Relaxed structures: I4/mcm W5Si3(110) on Fm-3m Al(111)

1 cell of W5Si3(110) on 5 of Al(111), with [001] along [1-21]; the film is strained by +3.6% and −1.1% in the plane and −0.9% along its normal. The learned potential PET-MAD placed the film on the substrate, for up to three pairs of terminations. DFT then relaxed up to 6 Å on each side of the interface, with the rest of the substrate held and the rest of the film rigid, and the same atoms of each slab alone.

The interface (30 Al, 12 Si and 20 W atoms), relaxed in r2SCAN+rVV10:
62
Lattice="0 4.8717 0 -7.0317 -2.4359 0 0 0 40.32" pbc="T T F"
Al -5.627 -1.633 7.206
Al -4.221 0.803 7.206
Al -1.408 0.803 7.206
Al -2.814 3.239 7.206
Al -0.002 3.239 7.206
Al -7.03 -0.816 9.525
Al -4.217 -0.816 9.525
Al -5.624 1.62 9.525
Al -2.811 1.62 9.525
Al -1.405 4.056 9.525
Al -5.625 0 11.821
Al -2.813 0 11.821
Al 0 0 11.821
Al -4.219 2.436 11.821
Al -1.406 2.436 11.821
Al -5.625 -1.624 14.118
Al -4.219 0.812 14.118
Al -1.406 0.812 14.118
Al -2.813 3.248 14.118
Al 0 3.248 14.118
Al -7.003 -0.792 16.44
Al -2.849 1.641 16.448
Al -1.411 4.064 16.395
Al -4.258 -0.82 16.512
Al -5.596 1.619 16.488
Al -0.021 0.041 18.65
Al -1.39 2.483 18.626
Al -2.765 0.039 18.661
Al -5.319 -0.35 19.207
Al -4.49 2.088 19.173
W -7.018 0.872 20.783
Si -1.39 0.872 20.758
W -2.805 3.293 20.782
W -5.94 -1.629 21.638
W -3.879 0.822 21.622
Si -6.054 0.811 23.037
Si -3.772 3.246 23.038
W -1.413 -0.385 23.07
W -1.387 2.04 23.083
W -5.961 -1.624 24.321
W -3.869 0.823 24.319
Si -1.4 0.814 25.327
W -7.004 0.831 25.39
W -2.825 3.251 25.395
Si -4.915 -0.394 26.381
Si -4.916 2.042 26.38
W -7.012 -1.612 27.375
W -2.819 0.823 27.375
Si -1.397 3.259 27.473
W -5.963 0.823 28.403
W -3.868 3.259 28.403
W -1.401 -0.393 29.698
W -1.401 2.039 29.7
Si -6.048 -1.613 29.752
Si -3.784 0.82 29.752
W -6.036 0.822 31.13
W -3.796 3.26 31.126
W -2.782 0.824 32.058
W -0.011 0.822 32.062
Si -1.399 3.262 32.069
Si -4.915 -0.394 33.143
Si -4.91 2.041 33.149

The strained slab of I4/mcm W5Si3(110) alone (12 Si and 20 W atoms), relaxed in r2SCAN+rVV10:
32
Lattice="0 4.8717 0 -7.0317 -2.4359 0 0 0 25.6" pbc="T T F"
Si -1.407 0.806 6.477
W -2.676 3.244 6.751
W -0.14 3.24 6.751
W -5.97 -1.661 7.598
W -3.876 0.838 7.598
Si -6.055 0.795 8.937
Si -3.791 3.253 8.938
W -1.421 -0.407 8.957
W -1.393 2.019 8.957
W -5.978 -1.639 10.235
W -3.869 0.816 10.236
Si -1.408 0.806 11.229
W -7.011 0.804 11.283
W -2.837 3.244 11.285
Si -4.924 -0.411 12.295
Si -4.925 2.024 12.294
W -7.021 -1.629 13.289
W -2.828 0.805 13.289
Si -1.406 3.242 13.387
W -5.972 0.805 14.317
W -3.877 3.241 14.317
W -1.409 -0.41 15.612
W -1.41 2.022 15.613
Si -6.057 -1.631 15.666
Si -3.793 0.802 15.666
W -6.045 0.804 17.044
W -3.805 3.242 17.04
W -2.791 0.806 17.972
W -0.02 0.804 17.976
Si -1.408 3.245 17.983
Si -4.924 -0.411 19.057
Si -4.918 2.023 19.062

The interface (30 Al, 12 Si and 20 W atoms), relaxed in r2SCAN+rVV10:
62
Lattice="0 4.8717 0 -7.0317 -2.4359 0 0 0 40.32" pbc="T T F"
Al -5.627 -1.633 7.026
Al -4.221 0.803 7.026
Al -1.408 0.803 7.026
Al -2.814 3.239 7.026
Al -0.002 3.239 7.026
Al -7.03 -0.816 9.345
Al -4.217 -0.816 9.345
Al -5.624 1.62 9.345
Al -2.811 1.62 9.345
Al -1.405 4.056 9.345
Al -5.625 0 11.641
Al -2.813 0 11.641
Al 0 0 11.641
Al -4.219 2.436 11.641
Al -1.406 2.436 11.641
Al -5.625 -1.624 13.938
Al -4.219 0.812 13.938
Al -1.406 0.812 13.938
Al -2.813 3.248 13.938
Al 0 3.248 13.938
Al -5.581 1.578 16.211
Al -0.031 1.698 16.25
Al -2.793 1.639 16.336
Al -1.445 4.066 16.266
Al -4.242 -0.851 16.354
Al -6.812 -2.318 18.301
Al -2.823 -0.013 18.547
Al -5.608 0.057 18.669
Al -4.139 2.434 18.753
Al -1.181 2.15 19.688
Si -1.037 -0.294 20.268
W -5.9 -1.499 20.955
Si -4.535 0.947 21.017
W -3.174 3.431 21.042
W -6.944 0.887 22.085
W -2.122 1.013 22.099
Si -6.884 -1.515 23.361
W -4.529 -0.268 23.402
W -4.548 2.161 23.4
Si -2.174 3.407 23.386
W -7.011 0.945 24.736
W -2.054 0.952 24.734
Si -4.537 0.948 25.664
W -5.958 -1.486 25.767
W -3.124 3.386 25.763
Si -1.028 -0.268 26.755
Si -1.027 2.169 26.756
Si -4.541 -1.486 27.849
W -5.962 0.95 27.75
W -3.124 0.951 27.75
W -7.01 -1.488 28.781
W -2.074 3.387 28.781
W -4.557 -0.272 30.079
Si -6.932 0.928 30.112
Si -2.155 0.965 30.111
W -4.532 2.17 30.081
W -6.96 -1.575 31.496
W -2.125 3.475 31.498
W -5.944 0.903 32.379
W -3.133 0.993 32.381
Si -4.539 -1.484 32.488
Si -1.027 2.171 33.394

The strained slab of I4/mcm W5Si3(110) alone (12 Si and 20 W atoms), relaxed in r2SCAN+rVV10:
32
Lattice="0 4.8717 0 -7.0317 -2.4359 0 0 0 26.88" pbc="T T F"
Si -1.016 -0.28 6.819
Si -4.533 0.938 7.639
W -5.941 -1.564 7.855
W -3.124 3.441 7.855
W -7.007 0.845 8.723
W -2.058 1.031 8.723
Si -6.904 -1.515 10.102
W -4.516 -0.27 10.074
W -4.549 2.145 10.074
Si -2.16 3.392 10.1
W -6.992 0.935 11.399
W -2.073 0.942 11.398
W -5.95 -1.498 12.448
Si -4.533 0.938 12.355
W -3.116 3.374 12.444
Si -1.019 -0.28 13.435
Si -1.018 2.157 13.437
W -5.954 0.938 14.431
W -3.115 0.939 14.431
Si -4.532 -1.498 14.529
W -7.001 -1.5 15.462
W -2.066 3.375 15.462
W -4.548 -0.284 16.76
Si -6.923 0.916 16.793
Si -2.147 0.953 16.792
W -4.524 2.157 16.761
W -6.951 -1.587 18.177
W -2.116 3.463 18.179
W -5.935 0.891 19.06
W -3.124 0.981 19.062
Si -4.53 -1.496 19.169
Si -1.018 2.159 20.075
